Relaxed point defects in CdInBr3 (Pnma)

Each is one defect in a periodic cell, named by the atoms that it adds and removes. Nearby atoms may have rearranged, and its site needn't be the most stable one. Unless it was free, the lattice is the bulk crystal's, which may come from another functional.

One Br vacancy (Br35Cd12In12, charge +1), relaxed in r2SCAN+rVV10:
59
Lattice="9.4195 -4.0856 0 0 12.2568 0 0 4.0856 15.3048" pbc="T T T"
Br 3.215 2.991 0.013
Br 6.337 1.035 0.144
Br 6.265 5.048 0.204
Br 6.245 9.239 0.177
Cd 1.45 1.019 0.508
Cd 1.61 5.091 0.88
Cd 1.602 9.221 0.877
Br 9.254 -1.107 1.629
Br 9.236 7.232 1.637
Br 9.246 3.066 1.654
In 5.023 7.15 2.62
In 5.495 -1.079 2.676
In 5.509 3.126 2.736
Br 2.733 5.047 3.302
Br 2.75 9.273 3.29
Br 7.415 5.13 4.333
Br 7.329 9.187 4.338
Br 7.543 1.005 4.413
In 0.611 7.172 4.988
In 0.378 3.051 5.125
In 0.335 11.232 5.075
Br 4.443 3.026 5.992
Br 4.421 7.143 5.996
Br 4.438 11.296 6.002
Cd 6.256 1.036 6.808
Cd 6.208 5.099 6.777
Cd 6.164 9.202 6.779
Br 1.512 5.078 7.484
Br 1.526 9.225 7.523
Br 1.514 13.257 7.59
Br 7.859 -1.052 7.698
Br 7.869 3.092 7.711
Br 7.843 7.162 7.669
Cd 3.153 3.046 8.505
Cd 3.122 7.15 8.49
Cd 3.167 11.235 8.528
Br 4.95 1.023 9.299
Br 4.912 5.111 9.266
Br 4.924 9.17 9.286
In 8.954 1 10.182
In 8.958 5.119 10.29
In 9.015 9.172 10.318
Br 1.952 3.088 10.892
Br 1.895 7.124 10.863
Br 2.021 11.23 10.963
Br 6.662 3.107 12.014
Br 6.739 7.158 12.061
Br 6.515 11.208 12.12
In 4.352 5.146 12.644
In 4.2 13.325 12.643
In 4.2 9.13 12.658
Br 0.091 5.083 13.489
Br 0.292 9.161 13.698
Br 0.246 13.333 13.716
Cd 7.851 3.092 14.415
Cd 7.944 7.147 14.45
Cd 7.774 11.209 14.487
Br 3.186 11.242 15.186
Br 3.216 3.15 15.301

One Br vacancy (Br35Cd12In12, charge -1), relaxed in r2SCAN+rVV10:
59
Lattice="9.4195 -4.0856 0 0 12.2568 0 0 4.0856 15.3048" pbc="T T T"
Br 6.309 1.031 0.104
Br 6.334 5.154 0.056
Br 6.312 9.193 0.151
Cd 1.557 5.032 0.837
Cd 1.563 9.224 0.82
Br 9.258 -1.018 1.625
Br 9.238 3.056 1.581
Br 9.235 7.116 1.6
In 4.882 -0.851 2.404
In 5.233 7.134 2.533
In 4.868 2.901 2.651
Br 2.789 9.251 3.236
Cd 2.283 1.036 3.273
Br 2.73 5.066 3.296
Br 7.311 5.033 4.207
Br 7.374 9.226 4.288
Br 7.52 1.005 4.381
In 0.204 11.213 4.653
In 0.347 3.081 4.924
In 0.456 7.195 4.956
Br 4.464 7.167 5.938
Br 4.45 3.007 5.956
Br 4.479 11.279 5.951
Cd 6.22 5.105 6.704
Cd 6.249 9.202 6.747
Cd 6.289 1.022 6.785
Br 1.518 5.103 7.368
Br 1.54 9.206 7.445
Br 1.518 13.254 7.45
Br 7.869 7.128 7.618
Br 7.885 -1.041 7.709
Br 7.87 3.11 7.657
Cd 3.075 3.063 8.446
Cd 3.117 7.132 8.42
Cd 3.154 11.241 8.433
Br 4.925 1.039 9.242
Br 4.899 5.085 9.194
Br 4.934 9.185 9.21
In 9.039 5.083 10.228
In 8.977 9.161 10.246
In 8.778 1.066 10.564
Br 1.888 3.058 10.833
Br 1.976 7.173 10.828
Br 1.947 11.222 10.825
Br 6.633 7.143 12.038
Br 6.769 11.23 12.015
Br 6.624 3.092 12.14
In 4.28 9.157 12.807
In 4.286 13.3 12.787
In 4.066 5.137 12.898
Br 0.279 5.139 13.571
Br 0.27 9.21 13.611
Br 0.287 13.252 13.599
Cd 7.898 7.157 14.398
Cd 8.021 11.299 14.418
Cd 7.999 3.033 14.486
Br 3.201 3.034 15.15
Br 3.272 7.209 15.203
Br 3.18 11.22 15.22

One Br vacancy (Br35Cd12In12, charge -2, atomic moments summing to 0.4 μB), relaxed in r2SCAN+rVV10:
59
Lattice="9.4195 -4.0856 0 0 12.2568 0 0 4.0856 15.3048" pbc="T T T"
Br 6.362 9.108 0.001
Br 6.277 1.018 0.088
Cd 1.554 5.03 0.834
Cd 1.555 9.257 0.857
Br 9.229 -0.994 1.585
Br 9.202 3.054 1.565
Br 9.26 7.151 1.601
In 4.974 -0.84 2.518
In 5.077 2.833 2.542
In 5.224 7.227 2.605
Br 2.757 5.132 3.246
Br 2.685 9.165 3.289
Cd 2.612 1.06 3.415
Br 7.209 1.027 4.257
Br 7.337 5.079 4.256
Br 7.492 9.221 4.415
In 0.568 3.054 4.734
In 0.452 11.37 4.702
In 0.309 7.004 4.889
Br 4.386 3.043 5.957
Br 4.479 7.186 5.967
Br 4.421 11.215 5.974
Cd 6.199 1.002 6.745
Cd 6.215 5.107 6.696
Cd 6.298 9.201 6.806
Br 1.523 5.146 7.491
Br 1.496 9.141 7.482
Br 1.452 13.274 7.453
Br 7.803 3.056 7.625
Br 7.815 -0.973 7.787
Br 7.831 7.098 7.752
Cd 3.044 3.068 8.444
Cd 3.061 11.231 8.421
Cd 3.134 7.132 8.463
Br 4.839 1.028 9.226
Br 4.897 5.058 9.205
Br 4.897 9.215 9.229
In 9.025 5.027 10.231
In 8.856 9.177 10.251
In 8.836 1.12 10.535
Br 1.848 3.043 10.832
Br 1.859 11.197 10.803
Br 2.089 7.216 10.923
Br 6.923 11.246 11.935
Br 6.589 7.149 12.027
Br 6.6 3.072 12.127
In 4.281 9.238 12.808
In 4.325 13.241 12.84
In 3.935 5.099 12.867
Br 0.327 5.161 13.559
Br 0.229 9.231 13.6
Br 0.308 13.212 13.602
Cd 7.851 7.163 14.392
Cd 8.116 11.278 14.391
Cd 7.988 3.023 14.453
Br 3.24 2.949 15.088
Br 3.252 7.266 15.059
Br 6.352 9.294 15.301
Br 3.168 11.231 15.271

One Cd vacancy (Br36Cd11In12, charge -2), relaxed in r2SCAN+rVV10:
59
Lattice="9.4195 -4.0856 0 0 12.2568 0 0 4.0856 15.3048" pbc="T T T"
Br 6.24 1.04 0.035
Br 6.303 5.157 0.045
Br 6.319 9.137 0.127
Cd 1.501 5.046 0.872
Cd 1.554 9.237 0.878
Br 9.139 -0.93 1.637
Br 9.185 3.075 1.609
Br 9.214 7.071 1.65
In 4.902 -0.865 2.519
In 4.855 2.946 2.507
In 5.332 7.117 2.624
Br 2.592 1.033 3.236
Br 2.735 5.14 3.287
Br 2.828 9.162 3.262
Br 7.452 1.055 4.437
Br 7.395 5.078 4.411
Br 7.46 9.186 4.383
In 0.6 11.287 4.728
In 0.576 3.026 4.765
In 0.334 7.163 5.031
Br 4.494 3.059 6.03
Br 4.511 7.173 6.025
Br 4.508 11.232 6.014
Cd 6.288 1.015 6.836
Cd 6.27 5.11 6.833
Cd 6.327 9.205 6.811
Br 1.548 5.12 7.48
Br 1.534 9.18 7.511
Br 1.538 13.272 7.482
Br 7.884 -1.018 7.829
Br 7.884 3.075 7.797
Br 7.879 7.139 7.823
Cd 3.107 3.065 8.479
Cd 3.136 7.137 8.48
Cd 3.135 11.237 8.465
Br 4.915 1.019 9.293
Br 4.913 5.088 9.292
Br 4.922 9.203 9.27
In 9 5.081 10.296
In 8.924 9.194 10.287
In 8.873 1.055 10.595
Br 1.911 11.22 10.846
Br 1.946 3.044 10.897
Br 2.026 7.203 10.914
Br 6.622 7.168 12.036
Br 6.857 11.225 12.027
Br 6.615 3.055 12.138
In 4.252 9.217 12.804
In 4.024 5.106 12.895
In 4.282 13.242 12.851
Br 0.301 5.151 13.625
Br 0.227 9.231 13.618
Br 0.292 13.224 13.627
Cd 7.864 7.164 14.415
Cd 7.96 3.026 14.487
Cd 8.068 11.279 14.462
Br 3.221 2.962 15.123
Br 3.195 7.258 15.122
Br 3.159 11.217 15.278

One Cd vacancy (Br36Cd11In12, charge -1, atomic moments summing to 0.7 μB), relaxed in r2SCAN+rVV10:
59
Lattice="9.4195 -4.0856 0 0 12.2568 0 0 4.0856 15.3048" pbc="T T T"
Br 3.127 7.136 0
Br 6.319 9.089 0.102
Br 6.249 5.141 0.191
Br 6.159 1.092 0.271
Cd 1.419 5.14 0.88
Cd 1.559 9.26 0.904
Br 9.163 -0.938 1.637
Br 9.231 7.134 1.643
Br 9.161 3.1 1.658
In 4.543 2.916 2.013
In 5.084 -1.105 2.547
In 5.349 7.176 2.653
Br 2.973 1.055 3.107
Br 2.943 4.983 3.162
Br 2.692 9.135 3.356
Br 7.365 1.047 4.37
Br 7.562 5.13 4.411
Br 7.472 9.214 4.396
In 0.523 11.305 4.729
In 0.3 3.133 4.939
In 0.376 7.122 5.042
Br 4.51 3.104 6.036
Br 4.522 7.15 6.026
Br 4.491 11.228 6.022
Cd 6.247 1.046 6.799
Cd 6.307 5.109 6.801
Cd 6.296 9.206 6.824
Br 1.562 9.178 7.494
Br 1.577 13.304 7.511
Br 1.572 5.114 7.562
Br 7.899 -0.991 7.745
Br 7.905 3.064 7.75
Br 7.91 7.16 7.755
Cd 3.179 3.079 8.501
Cd 3.177 7.136 8.508
Cd 3.158 11.248 8.476
Br 4.961 1.016 9.285
Br 4.969 5.107 9.3
Br 4.951 9.211 9.277
In 9.038 5.074 10.245
In 8.993 9.186 10.244
In 8.868 1.07 10.603
Br 1.905 11.209 10.847
Br 1.959 3.029 10.909
Br 2.046 7.228 10.945
Br 6.865 11.204 12.046
Br 6.51 7.166 12.134
Br 6.575 3.091 12.237
In 4.337 9.318 12.722
In 3.963 5.029 12.775
In 4.246 13.238 12.872
Br 0.33 5.13 13.606
Br 0.122 9.241 13.664
Br 0.237 13.193 13.677
Cd 7.991 2.959 14.511
Cd 7.786 7.174 14.48
Cd 8.084 11.266 14.461
Br 3.063 7.25 15.04
Br 3.244 2.924 15.129

One In vacancy (Br36Cd12In11, charge -1), relaxed in r2SCAN+rVV10:
59
Lattice="9.4195 -4.0856 0 0 12.2568 0 0 4.0856 15.3048" pbc="T T T"
Br 6.253 1.021 0.159
Br 6.261 5.112 0.152
Br 6.258 9.184 0.162
Cd 1.536 1.028 0.815
Cd 1.562 9.191 0.846
Cd 1.559 5.112 0.855
Br 9.183 -1.004 1.629
Br 9.19 3.066 1.625
Br 9.19 7.136 1.625
In 5.137 -1.02 2.625
In 5.135 3.057 2.629
In 5.155 7.142 2.639
Br 2.714 1.016 3.237
Br 2.733 5.106 3.274
Br 2.737 9.191 3.263
Br 7.437 1.026 4.381
Br 7.424 5.117 4.362
Br 7.432 9.18 4.356
In 0.406 11.239 5.01
In 0.417 3.082 5.055
In 0.419 7.15 5.059
Br 4.494 3.056 6.015
Br 4.505 7.159 6.023
Br 4.484 11.238 6.006
Cd 6.289 1.024 6.822
Cd 6.292 5.095 6.803
Cd 6.294 9.203 6.797
Br 1.567 5.101 7.486
Br 1.558 9.183 7.531
Br 1.551 13.274 7.514
Br 7.9 -1.014 7.732
Br 7.903 3.056 7.747
Br 7.895 7.149 7.761
Cd 3.139 3.075 8.509
Cd 3.14 7.117 8.517
Cd 3.17 11.233 8.5
Br 4.949 1.003 9.272
Br 4.961 5.099 9.279
Br 4.956 9.192 9.272
In 9.013 4.928 10.321
In 9.019 9.361 10.306
Br 2.07 3.044 10.945
Br 2.043 7.148 10.947
Br 1.957 11.23 10.888
Br 6.674 7.151 12.039
Br 6.687 11.237 12.023
Br 6.614 3.069 12.077
In 4.184 5.115 12.598
In 4.251 9.199 12.56
In 4.26 13.273 12.604
Br 0.218 5.109 13.668
Br 0.217 9.197 13.675
Br 0.225 13.268 13.673
Cd 7.845 3.051 14.439
Cd 7.828 7.149 14.447
Cd 7.85 11.244 14.417
Br 3.172 3.057 15.187
Br 3.172 7.167 15.195
Br 3.163 11.232 15.199

One interstitial Br atom (Br37Cd12In12, charge +1), loosely relaxed in r2SCAN+rVV10:
61
Lattice="9.4195 -4.0856 0 0 12.2568 0 0 4.0856 15.3048" pbc="T T T"
Br 6.187 1.089 0.153
Br 6.237 5.139 0.193
Br 6.132 9.344 0.242
Cd 1.485 1.075 0.903
Cd 1.535 5.143 0.922
Cd 1.628 9.254 1.005
Br 9.142 -0.965 1.686
Br 9.213 3.133 1.685
Br 9.161 7.183 1.69
In 5.194 -0.891 2.669
In 5.134 3.084 2.733
In 5.151 7.159 2.745
Br 2.696 1.072 3.296
Br 2.708 5.125 3.326
Br 2.775 9.234 3.376
Br 7.421 9.2 4.301
Br 7.469 1.078 4.359
Br 7.527 5.112 4.409
In 0.483 3.077 4.962
In 0.501 7.129 5.032
In 0.447 11.29 5.028
Br 4.577 11.286 5.863
Br 4.529 7.093 6.006
Br 4.51 3.079 6.063
Cd 6.301 9.155 6.696
Cd 6.317 1.076 6.779
Cd 6.345 5.098 6.798
Br 1.644 9.164 7.379
Br 7.887 -1.002 7.636
Br 1.591 5.045 7.584
Br 1.5 13.327 7.7
Br 7.94 3.05 7.812
Br 7.939 7.156 7.775
Cd 3.205 11.315 8.154
Cd 3.165 7.129 8.471
Cd 3.228 3.033 8.571
Br 5.024 9.166 9.182
Br 4.958 0.937 9.283
Br 5.024 5.135 9.31
In 9.119 0.912 10.245
In 8.195 9.41 10.239
In 8.405 4.99 10.406
Br 2.262 10.452 10.569
Br 1.925 7.041 10.856
Br 2.161 3.159 11.045
Br 1.236 12.067 12.032
Br 6.621 3.083 12.079
Br 6.788 7.238 12.096
Br 6.538 11.292 12.193
In 3.968 5.225 12.559
In 4.246 13.428 12.782
In 4.319 9.102 12.944
Br 0.124 5.171 13.725
Br 0.187 9.19 13.742
Br 0.095 13.544 13.896
Cd 7.797 3.148 14.513
Cd 7.834 7.141 14.587
Cd 7.663 11.448 14.632
Br 3.109 3.144 15.204
Br 3.149 11.28 15.24
Br 3.121 7.189 15.283

One interstitial Br atom (Br37Cd12In12, charge -1), loosely relaxed in r2SCAN+rVV10:
61
Lattice="9.4195 -4.0856 0 0 12.2568 0 0 4.0856 15.3048" pbc="T T T"
Cd 1.543 0.9 0.819
Cd 1.555 9.082 0.818
Cd 1.461 4.981 0.856
Br 9.095 -1.169 1.522
Br 9.066 2.959 1.515
Br 9.12 7.011 1.506
Br 5.389 -1.207 2.618
In 5.351 1.588 2.714
In 5.274 4.879 2.674
In 5.431 8.214 2.715
Br 2.475 9 3.323
Br 2.391 0.908 3.362
Br 2.304 4.968 3.409
Br 7.676 5.027 4.51
Br 7.699 0.97 4.553
Br 7.748 8.968 4.58
In 0.621 2.928 5.076
In 0.653 7.064 5.064
In 0.747 11.072 5.075
Br 4.571 2.951 6.003
Br 4.577 7.023 6.013
Br 4.562 11.1 6.095
Cd 6.364 4.984 6.849
Cd 6.351 0.892 6.854
Cd 6.371 9.077 6.855
Br 1.614 4.988 7.574
Br 1.616 9.046 7.625
Br 1.619 13.146 7.571
Br 7.921 -1.134 7.901
Br 7.91 2.952 7.878
Br 7.929 7.009 7.89
Cd 3.201 2.934 8.494
Cd 3.232 7.01 8.505
Cd 3.241 11.103 8.515
Br 4.979 0.922 9.306
Br 4.972 4.963 9.289
Br 4.996 9.038 9.308
In 9.015 0.915 10.316
In 9.002 4.959 10.302
In 8.973 9.05 10.293
Br 2.05 2.948 10.92
Br 2.082 7.044 10.933
Br 2.051 11.087 10.908
Br 6.8 11.098 11.832
Br 6.665 2.937 11.942
Br 6.745 7.031 11.857
In 4.19 4.991 12.634
In 4.242 9.07 12.612
In 4.262 13.106 12.622
Br 0.283 5.045 13.562
Br 0.288 9.045 13.585
Br 0.316 13.119 13.551
Cd 7.984 11.116 14.242
Cd 7.929 7.017 14.256
Cd 7.842 2.943 14.36
Br 3.089 2.956 15.079
Br 6.245 5.038 15.115
Br 6.299 9.092 15.08
Br 6.259 13.071 15.093
Br 3.168 7.06 15.294
Br 3.148 11.076 15.297

One interstitial Cd atom (Br36Cd13In12, charge +2), loosely relaxed in r2SCAN+rVV10:
61
Lattice="9.4195 -4.0856 0 0 12.2568 0 0 4.0856 15.3048" pbc="T T T"
Br 3.168 -1.04 0.02
Br 6.332 0.927 0.101
Br 6.222 5.063 0.183
Br 6.379 9.321 0.155
Cd 1.436 0.998 0.733
Cd 1.787 5.224 0.742
Cd 1.41 9.124 0.734
Br 9.306 -0.938 1.602
Br 9.229 2.991 1.597
Br 9.157 7.123 1.588
In 4.196 -1.013 2.63
In 5.257 3.06 2.584
In 5.36 7.103 2.62
Cd 6.892 -1.075 2.744
Br 2.889 5.139 3.181
Br 2.648 9.144 3.217
Br 2.524 0.969 3.29
Br 7.322 5.061 4.266
Br 7.549 1.055 4.384
Br 7.617 9.153 4.401
In 0.746 3.169 5.223
In 0.474 7.227 5.154
In 0.436 11.083 5.154
Br 4.439 3.023 5.988
Br 4.462 7.206 5.994
Br 4.498 11.23 5.987
Cd 6.196 5.112 6.715
Cd 6.261 1.025 6.798
Cd 6.26 9.195 6.809
Br 1.566 5.144 7.518
Br 1.553 13.235 7.499
Br 1.58 9.2 7.595
Br 7.898 -1.023 7.682
Br 7.87 3.097 7.669
Br 7.859 7.123 7.661
Cd 3.16 3.054 8.496
Cd 3.216 7.164 8.548
Cd 3.204 11.232 8.538
Br 4.956 5.091 9.237
Br 4.97 1.027 9.259
Br 4.99 9.2 9.294
In 8.935 1.001 10.236
In 8.987 5.154 10.312
In 8.996 9.137 10.256
Br 1.906 3.041 10.842
Br 1.962 7.118 10.91
Br 2.089 11.294 10.97
Br 6.809 3.106 11.851
Br 6.621 7.121 12.064
Br 6.546 11.261 12.072
In 4.261 13.374 12.516
In 4.325 5.072 12.55
In 4.143 9.166 12.602
Br 0.222 5.048 13.595
Br 0.143 13.297 13.608
Br 0.314 9.223 13.651
Cd 7.95 3.088 14.238
Cd 7.842 7.119 14.438
Cd 7.76 11.227 14.432
Br 3.256 11.385 15.105
Br 3.155 7.056 15.203

One interstitial Cd atom (Br36Cd13In12, charge +1, atomic moments summing to 0.6 μB), loosely relaxed in r2SCAN+rVV10:
61
Lattice="9.4195 -4.0856 0 0 12.2568 0 0 4.0856 15.3048" pbc="T T T"
Br 6.273 0.936 0.016
Br 6.323 9.289 0.075
Br 6.228 5.074 0.186
Cd 1.763 5.191 0.74
Cd 1.497 0.999 0.75
Cd 1.421 9.134 0.764
Br 9.312 -0.919 1.519
Br 9.194 2.97 1.571
Br 9.162 7.14 1.585
In 4.122 -1.009 2.579
In 5.237 2.996 2.589
In 5.327 7.162 2.623
Cd 6.882 -1.054 2.823
Br 2.946 5.116 3.157
Br 2.402 1.144 3.342
Br 2.55 8.99 3.25
Br 7.313 5.073 4.267
Br 7.608 1.126 4.471
Br 7.724 9.11 4.492
In 0.495 7.226 5.107
In 0.479 11.077 5.111
In 0.744 3.171 5.181
Br 4.458 3.028 6.002
Br 4.484 7.204 6.003
Br 4.535 11.234 5.99
Cd 6.219 5.11 6.728
Cd 6.295 1.037 6.836
Cd 6.291 9.189 6.82
Br 1.57 5.153 7.545
Br 1.559 13.239 7.487
Br 1.594 9.199 7.601
Br 7.871 7.105 7.711
Br 7.895 -1.025 7.754
Br 7.87 3.123 7.754
Cd 3.149 3.059 8.496
Cd 3.211 11.234 8.518
Cd 3.208 7.16 8.552
Br 4.949 5.091 9.242
Br 4.962 1.03 9.264
Br 4.991 9.195 9.294
In 8.944 1.009 10.263
In 8.975 5.149 10.318
In 8.991 9.135 10.275
Br 1.912 3.033 10.854
Br 1.967 7.128 10.927
Br 2.098 11.29 10.955
Br 6.803 3.102 11.859
Br 6.633 7.142 12.031
Br 6.599 11.227 12.031
In 4.319 5.074 12.583
In 4.164 9.175 12.602
In 4.288 13.351 12.555
Br 0.218 5.063 13.598
Br 0.305 9.233 13.617
Br 0.133 13.277 13.619
Cd 7.94 3.084 14.264
Cd 7.827 7.115 14.42
Cd 7.77 11.233 14.425
Br 3.062 3.027 15.088
Br 3.233 11.357 15.101
Br 3.2 7.065 15.158

One interstitial In atom (Br36Cd12In13, charge +3), loosely relaxed in r2SCAN+rVV10:
61
Lattice="9.4195 -4.0856 0 0 12.2568 0 0 4.0856 15.3048" pbc="T T T"
Br 3.289 -1.038 0.141
Br 6.427 0.876 0.239
Br 6.28 5.045 0.164
Br 6.455 9.364 0.262
Cd 1.501 0.963 0.713
Cd 1.504 9.144 0.727
Cd 1.812 5.242 0.758
Br 9.286 3.027 1.595
Br 9.216 7.124 1.594
Br 9.339 -0.966 1.691
In 6.826 -1.026 2.491
In 5.272 3.131 2.594
In 5.372 7.037 2.624
In 4.096 11.242 2.91
Br 2.862 5.139 3.216
Br 2.552 1.044 3.323
Br 2.654 9.098 3.282
Br 7.47 1.006 4.264
Br 7.391 5.065 4.284
Br 7.516 9.241 4.278
In 0.518 7.146 5.167
In 0.377 11.138 5.186
In 0.723 3.173 5.252
Br 4.439 11.234 5.894
Br 4.451 3.037 5.975
Br 4.466 7.186 5.979
Cd 6.228 5.111 6.714
Cd 6.222 1.025 6.755
Cd 6.216 9.193 6.771
Br 1.566 5.113 7.547
Br 1.547 9.191 7.524
Br 1.541 13.268 7.507
Br 7.849 -1.02 7.588
Br 7.861 3.047 7.632
Br 7.849 7.168 7.654
Cd 3.21 3.046 8.498
Cd 3.202 7.167 8.525
Cd 3.096 11.227 8.568
Br 4.941 0.957 9.23
Br 4.976 5.115 9.234
Br 4.942 9.237 9.255
In 8.939 0.981 10.212
In 8.905 5.112 10.271
In 8.943 9.206 10.28
Br 1.985 3.072 10.866
Br 1.936 7.121 10.879
Br 1.94 11.265 10.961
Br 6.673 3.065 11.846
Br 6.706 7.101 12.099
Br 6.546 11.283 12.15
In 4.16 5.125 12.458
In 4.12 13.328 12.504
In 4.269 9.141 12.636
Br 0.238 5.063 13.603
Br 0.241 13.32 13.605
Br 0.333 9.186 13.675
Cd 7.942 3.09 14.121
Cd 7.946 7.133 14.445
Cd 7.842 11.201 14.451
Br 3.327 11.372 15.137
Br 3.165 7.064 15.246

One interstitial In atom (Br36Cd12In13, charge +1), relaxed in r2SCAN+rVV10:
61
Lattice="9.4195 -4.0856 0 0 12.2568 0 0 4.0856 15.3048" pbc="T T T"
Br 3.122 -1.011 0.063
Br 3.127 3.07 0.052
Br 3.144 7.18 0.065
Cd 1.404 1.002 0.844
Cd 1.437 5.155 0.86
Cd 1.441 9.21 0.857
Br 9.047 -1.015 1.532
Br 9.014 7.156 1.547
Br 9.047 3.075 1.562
In 4.719 2.908 2.622
In 5.173 8.962 2.629
In 5.344 -0.238 2.658
In 5.35 5.949 2.672
Br 2.419 1.067 3.368
Br 2.397 5.043 3.384
Br 2.334 9.192 3.425
Br 7.455 1.031 4.348
Br 7.554 5.125 4.407
Br 7.532 9.23 4.411
In 0.465 3.079 5.105
In 0.548 7.113 5.088
In 0.53 11.287 5.124
Br 4.5 7.159 5.939
Br 4.493 11.252 5.944
Br 4.51 3.09 5.951
Cd 6.28 1.039 6.791
Cd 6.28 5.134 6.811
Cd 6.275 9.215 6.796
Br 1.571 5.108 7.532
Br 1.565 9.21 7.513
Br 1.57 13.296 7.556
Br 7.856 -1 7.778
Br 7.864 3.083 7.754
Br 7.862 7.175 7.768
Cd 3.177 3.075 8.494
Cd 3.162 7.159 8.475
Cd 3.186 11.247 8.478
Br 4.945 1.039 9.247
Br 4.935 9.189 9.248
Br 4.936 5.12 9.257
In 8.972 1.029 10.259
In 8.994 5.128 10.256
In 9.009 9.192 10.268
Br 2 3.079 10.899
Br 1.984 7.164 10.882
Br 2.043 11.252 10.905
Br 6.705 3.094 11.896
Br 6.647 11.231 11.909
Br 6.675 7.155 11.955
In 4.258 5.088 12.594
In 4.218 9.199 12.585
In 4.181 13.296 12.601
Br 0.289 5.116 13.583
Br 0.302 9.215 13.602
Br 0.28 13.291 13.597
Cd 7.92 3.091 14.267
Cd 7.911 7.156 14.316
Cd 7.895 11.244 14.264
Br 6.252 13.304 15.148
Br 6.249 5.105 15.239
Br 6.242 9.205 15.215

One interstitial In atom (Br36Cd12In13, charge +2, atomic moments summing to 0.8 μB), relaxed in r2SCAN+rVV10:
61
Lattice="9.4195 -4.0856 0 0 12.2568 0 0 4.0856 15.3048" pbc="T T T"
Br 3.207 -1.078 0.054
Br 6.349 0.908 0.072
Br 6.401 9.313 0.127
Br 6.262 5.069 0.174
Cd 1.541 0.981 0.698
Cd 1.811 5.206 0.719
Cd 1.431 9.13 0.752
Br 9.399 -0.934 1.525
Br 9.23 2.968 1.563
Br 9.186 7.147 1.581
In 6.821 -1.034 2.545
In 5.259 3.059 2.565
In 5.337 7.106 2.623
In 4.005 11.208 2.913
Br 2.937 5.118 3.162
Br 2.436 1.103 3.335
Br 2.493 9.018 3.314
Br 7.356 5.072 4.285
Br 7.512 1.056 4.378
Br 7.602 9.195 4.394
In 0.465 7.152 5.136
In 0.707 3.198 5.227
In 0.378 11.125 5.169
Br 4.457 3.038 5.993
Br 4.486 7.197 5.996
Br 4.465 11.238 5.981
Cd 6.227 5.112 6.735
Cd 6.253 1.044 6.813
Cd 6.26 9.191 6.811
Br 1.568 9.183 7.549
Br 1.541 13.273 7.495
Br 1.573 5.135 7.56
Br 7.869 -1.01 7.677
Br 7.866 3.088 7.709
Br 7.863 7.14 7.704
Cd 3.181 3.056 8.504
Cd 3.211 7.168 8.542
Cd 3.137 11.23 8.541
Br 4.968 5.103 9.247
Br 4.943 0.994 9.26
Br 4.967 9.222 9.28
In 8.961 0.998 10.252
In 8.951 5.122 10.3
In 8.97 9.183 10.281
Br 1.961 3.047 10.872
Br 1.985 7.123 10.917
Br 2.007 11.286 10.948
Br 6.764 3.072 11.85
Br 6.651 7.129 12.048
Br 6.592 11.263 12.075
In 4.254 5.079 12.53
In 4.216 13.353 12.538
In 4.233 9.184 12.608
Br 0.262 5.044 13.579
Br 0.333 9.224 13.611
Br 0.19 13.292 13.608
Cd 7.989 3.082 14.185
Cd 7.876 7.117 14.413
Cd 7.818 11.218 14.43
Br 3.282 11.379 15.135
Br 3.236 7.063 15.16

Br in place of one Cd atom (Br37Cd11In12, charge +1), loosely relaxed in r2SCAN+rVV10:
60
Lattice="9.4195 -4.0856 0 0 12.2568 0 0 4.0856 15.3048" pbc="T T T"
Br 6.412 9.121 0.152
Br 6.373 5.083 0.382
Cd 1.581 5.025 0.654
Br 1.842 1.276 1.003
Cd 1.505 9.407 1.034
Br 8.875 -0.471 1.623
Br 9.408 3.114 1.566
Br 9.019 6.968 1.89
In 5.256 -1.086 2.451
In 5.329 7.183 2.839
In 5.468 2.908 2.866
Br 2.972 4.955 2.898
Br 2.711 0.999 3.216
Br 2.878 9.142 3.311
Br 7.393 9.232 4.375
Br 7.516 1.048 4.522
Br 7.405 4.974 4.458
In 0.361 3.065 4.976
In 0.62 7.12 4.987
In 0.345 11.191 5.04
Br 4.442 3.011 6.011
Br 4.415 7.067 6.007
Br 4.44 11.275 5.983
Cd 6.169 9.172 6.777
Cd 6.269 0.986 6.877
Cd 6.213 5.048 6.872
Br 1.478 5.052 7.502
Br 1.49 9.169 7.479
Br 1.495 13.22 7.54
Br 7.815 7.136 7.676
Br 7.841 -1.107 7.777
Br 7.854 3.046 7.874
Cd 3.094 3.026 8.472
Cd 3.065 7.114 8.498
Cd 3.144 11.182 8.465
Br 4.87 9.124 9.234
Br 4.909 1.006 9.276
Br 4.845 5.075 9.308
In 8.957 5.155 10.234
In 9.061 9.036 10.205
In 8.853 0.995 10.294
Br 1.8 3.028 10.84
Br 1.668 7.108 10.792
Br 2.056 11.162 10.917
Br 6.804 3.037 12.058
Br 6.299 7.471 12.22
Br 6.418 11.119 12.29
In 3.952 13.403 12.463
In 4.147 4.845 12.717
Br 0.111 9.323 13.539
In 4.889 9.38 13.507
Br 0.138 13.361 13.684
Br 0.5 5.274 13.822
Br 3.185 7.609 14.171
Cd 7.834 3.132 14.504
Cd 7.899 7.126 14.498
Cd 8.243 11.455 14.623
Br 3.3 11.148 14.704
Br 3.374 2.606 15.12
Br 6.034 5.237 15.27
